Relaxed structures: phosphorene on PtTeS

In the stack, the two sheets are strained by up to about 3% to share a cell.

The stack (P40Pt12S12Te12), relaxed in r2SCAN+rVV10:
76
Lattice="11.2694 0 0 -3.8342 13.1752 0 0 0 21.9898" pbc="T T F"
Te -0.017 2.19 7.013
Te 3.738 2.186 7.014
Te 7.494 2.192 7.013
Te 1.841 5.475 7.011
Te 5.598 5.483 7.011
Te 9.354 5.481 7.011
Te -0.056 8.767 7.015
Te 3.7 8.775 7.016
Te 7.455 8.772 7.016
Te -1.953 12.067 7.017
Te 1.802 12.069 7.018
Te 5.557 12.07 7.017
Pt 0 0.003 8.442
Pt 3.755 0.003 8.448
Pt 7.515 0.006 8.445
Pt 1.858 3.294 8.447
Pt 5.617 3.298 8.443
Pt 9.373 3.294 8.443
Pt -0.039 6.584 8.444
Pt 3.719 6.588 8.442
Pt 7.477 6.587 8.445
Pt -1.937 9.881 8.443
Pt 1.82 9.882 8.445
Pt 5.579 9.883 8.447
S 1.874 1.104 9.644
S 5.631 1.117 9.644
S 9.392 1.111 9.643
S -0.018 4.392 9.645
S 3.734 4.402 9.645
S 7.491 4.398 9.644
S -1.911 7.685 9.642
S 1.836 7.687 9.643
S 5.592 7.689 9.64
S -0.063 10.984 9.642
S 3.694 10.994 9.64
S 7.46 10.989 9.641
P 0.646 0.395 12.889
P 6.28 0.383 12.909
P 0.9 2.575 12.888
P 6.534 2.563 12.888
P 4.387 3.029 12.885
P 10.023 3.041 12.887
P -0.999 5.222 12.898
P 4.642 5.211 12.884
P 2.492 5.676 12.883
P 8.126 5.682 12.906
P 2.755 7.855 12.896
P 8.376 7.858 12.919
P 0.601 8.31 12.89
P 6.233 8.31 12.928
P 0.857 10.486 12.902
P 6.479 10.481 12.923
P -1.297 10.938 12.897
P 4.336 10.929 12.932
P -1.038 13.113 12.891
P 4.589 13.103 12.903
P 3.465 0.401 14.988
P 9.106 0.403 14.989
P 3.715 2.573 14.982
P 9.349 2.576 14.981
P 1.572 3.035 14.983
P 7.206 3.031 14.983
P 1.819 5.21 14.981
P 7.445 5.206 14.993
P -0.322 5.676 14.989
P 5.305 5.666 14.986
P -0.07 7.848 14.986
P 5.55 7.838 15.013
P -2.211 8.313 15.006
P 3.411 8.302 15.002
P -1.965 10.485 14.997
P 3.658 10.473 15.022
P 1.518 10.939 15.004
P 7.164 10.947 15.006
P 1.771 13.11 15.005
P 7.413 13.119 14.989
